Relaxed point defects in TaSbO5 (P21/c)

Each is one defect in a periodic cell, named by the atoms that it adds and removes. Nearby atoms may have rearranged, and its site needn't be the most stable one. Unless it was free, the lattice is the bulk crystal's, which may come from another functional.

Sb in place of one O atom (O79Sb17Ta16, charge +5), loosely relaxed in r2SCAN:
112
Lattice="-2.6289 0 10.6419 -1.3144 -9.6693 5.3209 11.4912 0 5.304" pbc="T T T"
O 3.952 -0.823 2.365
O 1.121 -1.458 2.833
Ta 0.477 -0.001 3.895
Ta 0.525 -4.807 4.04
O 2.258 -4.08 4.031
Sb 3.967 -0.077 4.115
O -0.572 -3.269 4.654
O 5.861 -0.88 4.654
O 3.265 -1.632 5.031
O 0.406 -0.9 5.51
O 0.465 -5.752 5.59
O 6.999 -3.331 5.601
O 4.326 -4.005 5.926
O 10.758 -1.565 6.006
Sb 6.085 -4.774 6.486
Ta -0.168 -7.303 6.642
Ta -0.149 -2.434 6.579
O 7.946 -0.768 6.632
O 1.577 -8.023 6.677
O 1.58 -3.164 6.674
Ta 9.701 -0.065 6.718
Sb 3.312 -7.212 6.79
Sb 3.322 -2.35 6.788
O -1.28 -8.791 7.329
O 5.208 -6.449 7.303
O -1.232 -3.958 7.336
O 5.213 -1.61 7.301
O 2.642 -5.628 7.681
O 2.619 -0.79 7.689
O 8.947 -3.316 7.757
O -0.278 -1.441 8.149
O -0.244 -6.328 8.21
O 6.279 -4.078 8.241
O 3.688 -8.102 8.602
O 10.037 -5.615 8.613
O 3.695 -3.249 8.597
O 10.064 -0.853 8.647
Sb 5.554 -2.475 9.122
Sb 5.538 -7.319 9.151
O 7.3 -6.503 9.24
Ta -0.824 -4.75 9.218
O 0.907 -8.929 9.314
O 0.927 -4.083 9.329
O 7.285 -1.647 9.297
Sb 2.676 -4.894 9.435
Ta 9.024 -2.369 9.397
Sb 2.664 -0.074 9.446
Ta 9.068 -7.134 9.588
O -2.012 -8.096 9.981
O 4.549 -5.668 9.964
O -1.863 -3.198 9.985
O 4.555 -0.814 9.968
O 1.928 -6.455 10.309
O 8.405 -3.905 10.438
O 1.975 -1.624 10.363
O 8.415 -8.728 10.469
O -1.056 -5.734 10.813
O -0.807 -0.761 10.819
O 5.611 -8.073 10.888
O 5.611 -3.202 10.879
O 3.015 -8.852 11.249
O 3.031 -4.017 11.258
O 9.399 -1.543 11.276
O 9.423 -6.348 11.359
Sb 4.892 -9.638 11.771
Sb 4.9 -4.763 11.773
Ta -1.35 -2.261 11.798
Sb 4.824 -0.044 11.826
O 0.215 -7.997 11.936
Ta -1.497 -7.248 11.907
O 0.295 -3.166 11.946
Sb 1.974 -7.211 12.045
O 6.633 -5.572 12.001
O 6.622 -0.723 11.966
Ta 8.363 -4.762 12.071
Sb 2.039 -2.391 12.109
Ta 8.418 -0.176 12.15
O -2.608 -8.775 12.618
O 3.867 -6.421 12.563
O -2.362 -3.865 12.674
O 3.896 -1.643 12.651
O 1.283 -5.661 12.987
O 7.674 -8.175 13.095
O 7.773 -3.241 13.107
O 4.945 -8.869 13.528
O -1.591 -6.299 13.489
O 4.943 -4.069 13.55
O 2.335 -8.084 13.887
O 2.371 -3.284 13.939
O 8.721 -5.652 13.976
O 8.711 -0.761 14.008
Sb 4.15 -7.316 14.311
Ta -2.121 -9.522 14.49
Sb 4.233 -2.534 14.488
O -0.365 -8.873 14.594
Ta 7.864 -7.23 14.605
O 5.955 -1.691 14.645
Sb 1.345 -4.923 14.741
O 5.894 -6.539 14.828
Ta 7.715 -2.386 14.756
O -3.207 -8.034 15.289
O 3.224 -5.705 15.271
O 0.652 -6.474 15.677
O 7.089 -3.932 15.774
O 6.897 -8.523 16.014
O 4.243 -8.069 16.167
O 1.722 -8.848 16.578
O 7.844 -6.326 16.695
Sb 5.829 -6.996 16.905
Ta 7.48 -4.489 17.503
O 6.354 -8.092 18.453
O 3.667 -8.821 18.814

Sb in place of one O atom (O79Sb17Ta16, charge +7), loosely relaxed in r2SCAN:
112
Lattice="-2.6289 0 10.6419 -1.3144 -9.6693 5.3209 11.4912 0 5.304" pbc="T T T"
Sb 2.461 -0.085 1.769
O 0.989 -1.091 2.467
O 4.051 -0.824 2.489
Ta 0.496 -4.671 3.768
O 2.231 -3.994 3.924
Ta 0.255 -0.044 4.127
O -0.542 -3.217 4.622
O 5.828 -0.814 4.739
O -0.505 -8.094 4.778
O 3.217 -1.549 5.079
O 0.633 -5.424 5.553
O 6.886 -3.194 5.6
O 0.522 -0.914 5.632
O 4.283 -3.987 5.971
Ta -0.232 -6.82 6.262
O 1.56 -7.985 6.531
Sb 6.165 -4.745 6.501
Ta -0.224 -2.558 6.595
O 1.556 -3.164 6.653
O 7.871 -0.819 6.687
Ta 9.571 -0.126 6.677
Sb 3.439 -7.14 6.779
Sb 3.289 -2.361 6.832
O -1.207 -4.092 7.28
O 5.201 -6.411 7.373
O 5.15 -1.592 7.374
O 2.53 -5.711 7.67
O 2.565 -0.814 7.732
O 9.101 -3.339 7.774
O -0.288 -6.603 8.132
O -0.242 -1.546 8.174
O 6.237 -4.043 8.262
O 3.631 -8.09 8.65
O 10.09 -5.702 8.62
O 3.627 -3.282 8.646
O 10.162 -0.876 8.665
O 0.937 -9.037 8.998
Ta -0.815 -4.994 9.112
Sb 5.535 -7.344 9.208
Sb 5.509 -2.504 9.185
Ta 9.007 -7.243 9.322
O 7.274 -6.534 9.305
O 0.899 -4.2 9.252
O 7.261 -1.701 9.331
Sb 2.662 -4.966 9.424
Ta 8.983 -2.475 9.421
Sb 2.654 -0.041 9.454
Sb 2.735 -9.652 9.673
O -1.825 -3.273 9.834
O -1.827 -8.092 10.009
O 4.52 -5.706 10
O 4.468 -0.851 10.029
O 1.943 -6.503 10.368
O 8.419 -3.973 10.441
O 8.462 -8.769 10.487
O 1.828 -1.486 10.507
O -0.807 -0.832 10.786
O -0.895 -5.65 10.854
O 5.546 -3.252 10.936
O 5.586 -8.097 10.961
O 9.433 -6.36 11.258
O 2.978 -4.087 11.261
O 9.454 -1.581 11.304
O 2.983 -8.801 11.414
Ta -1.629 -2.631 11.581
Sb 4.869 -4.827 11.834
Sb 4.841 -9.615 11.914
O 0.239 -7.963 11.932
Ta -1.486 -7.156 11.898
O 6.584 -0.784 11.946
O 6.596 -5.654 11.968
O 0.19 -2.958 12.03
Ta 8.321 -0.081 11.993
Ta 8.282 -4.85 12.093
Sb 2.092 -2.524 12.074
Sb 1.961 -7.13 12.174
O -2.541 -8.77 12.577
O -2.53 -3.952 12.591
O 3.842 -6.422 12.685
O 3.839 -1.612 12.664
O 1.251 -5.552 13.022
O 7.717 -3.303 13.046
O 8.147 -8.251 13.119
O -1.53 -6.315 13.545
O 4.944 -8.87 13.646
O 4.902 -4.044 13.574
O 8.753 -5.696 13.937
O 8.763 -0.842 13.947
O 2.316 -8.051 13.978
O 2.317 -3.222 13.95
Ta -2.169 -9.59 14.278
Sb 4.195 -7.298 14.513
Sb 4.197 -2.487 14.484
O -0.431 -8.937 14.605
O 5.979 -6.544 14.57
Ta 7.634 -2.354 14.645
O 5.914 -1.623 14.624
Ta 7.708 -7.244 14.72
Sb 1.319 -4.866 14.798
O 3.175 -5.649 15.336
O 7.12 -8.793 15.721
O 0.582 -6.434 15.674
O 7.145 -3.885 15.762
O 4.233 -8.045 16.262
O 1.635 -8.829 16.637
O 8.099 -6.405 16.57
O 8.138 -1.571 16.555
Sb 3.54 -9.618 17.148
O 5.264 -5.598 17.235
Ta 6.981 -4.885 17.339
O 6.451 -8.208 18.406
O 3.572 -8.9 18.909

Sb in place of one O atom (O79Sb17Ta16, charge +4, atomic moments summing to 0.9 μB), loosely relaxed in r2SCAN:
112
Lattice="-2.6289 0 10.6419 -1.3144 -9.6693 5.3209 11.4912 0 5.304" pbc="T T T"
O 3.927 -0.827 2.368
O 1.113 -1.476 2.828
Ta 0.473 -0.011 3.891
Ta 0.54 -4.817 4.031
O 2.27 -4.092 4.029
Sb 3.962 -0.07 4.118
O -0.566 -3.284 4.647
O 5.847 -0.843 4.651
O 3.261 -1.622 5.039
O 0.404 -0.913 5.504
O 0.462 -5.764 5.58
O 6.965 -3.221 5.591
O 4.348 -4.002 5.939
O 10.75 -1.58 6
Sb 6.161 -4.73 6.522
Ta -0.165 -7.318 6.633
Ta -0.145 -2.449 6.571
O 7.934 -0.752 6.637
O 1.581 -8.025 6.674
O 1.586 -3.165 6.663
Ta 9.694 -0.078 6.718
Sb 3.313 -7.196 6.806
Sb 3.337 -2.358 6.79
O -1.275 -8.808 7.319
O 5.154 -6.464 7.344
O -1.23 -3.968 7.325
O 5.204 -1.576 7.322
O 2.605 -5.621 7.69
O 2.609 -0.802 7.693
O 8.952 -3.341 7.755
O -0.269 -1.459 8.146
O -0.244 -6.337 8.197
O 6.252 -4.01 8.298
O 3.662 -8.117 8.618
O 10.043 -5.645 8.611
O 3.68 -3.232 8.612
O 10.061 -0.869 8.64
Sb 5.519 -7.313 9.148
O 7.301 -6.516 9.229
Ta -0.816 -4.761 9.212
Sb 5.547 -2.437 9.158
O 0.895 -8.931 9.308
O 0.923 -4.07 9.319
O 7.299 -1.625 9.32
Sb 2.677 -4.876 9.436
Ta 9.02 -2.384 9.39
Sb 2.664 -0.061 9.441
Ta 9.063 -7.156 9.581
O -1.995 -8.113 9.965
O 4.545 -5.652 9.974
O -1.87 -3.223 9.986
O 4.559 -0.79 9.973
O 1.927 -6.439 10.309
O 8.404 -3.915 10.435
O 1.978 -1.61 10.365
O 8.411 -8.743 10.47
O -0.995 -5.746 10.803
O -0.815 -0.782 10.813
O 5.609 -8.061 10.889
O 5.593 -3.166 10.92
O 3 -8.836 11.258
O 3.02 -4.003 11.262
O 9.405 -1.561 11.273
O 9.421 -6.365 11.353
Sb 4.876 -9.62 11.779
Sb 4.892 -4.749 11.779
Ta -1.363 -2.281 11.794
Sb 4.822 -0.016 11.83
O 0.213 -7.999 11.931
Ta -1.507 -7.249 11.895
O 0.289 -3.169 11.935
Sb 1.965 -7.199 12.045
O 6.628 -5.565 11.994
O 6.616 -0.717 11.96
Ta 8.364 -4.777 12.066
Sb 2.029 -2.381 12.111
Ta 8.418 -0.191 12.147
O -2.597 -8.797 12.614
O 3.867 -6.412 12.55
O -2.379 -3.889 12.666
O 3.883 -1.613 12.65
O 1.267 -5.659 12.988
O 7.69 -8.181 13.091
O 7.774 -3.258 13.104
O 4.943 -8.84 13.532
O -1.583 -6.311 13.486
O 4.941 -4.049 13.552
O 2.334 -8.085 13.886
O 2.366 -3.268 13.93
O 8.729 -5.659 13.968
O 8.721 -0.795 14.002
Sb 4.146 -7.282 14.318
Ta -2.122 -9.541 14.483
Sb 4.229 -2.5 14.477
O -0.373 -8.876 14.593
Ta 7.865 -7.234 14.606
O 5.972 -1.675 14.621
Sb 1.371 -4.928 14.75
O 5.921 -6.55 14.809
Ta 7.707 -2.404 14.755
O 3.221 -5.698 15.209
O -3.204 -8.054 15.29
O 0.648 -6.465 15.688
O 7.073 -3.953 15.775
O 6.919 -8.531 16.017
O 4.253 -8.051 16.176
O 1.718 -8.843 16.576
O 7.968 -6.347 16.669
Sb 5.864 -7.003 16.927
Ta 7.465 -4.543 17.495
O 6.381 -8.143 18.475
O 3.662 -8.825 18.831
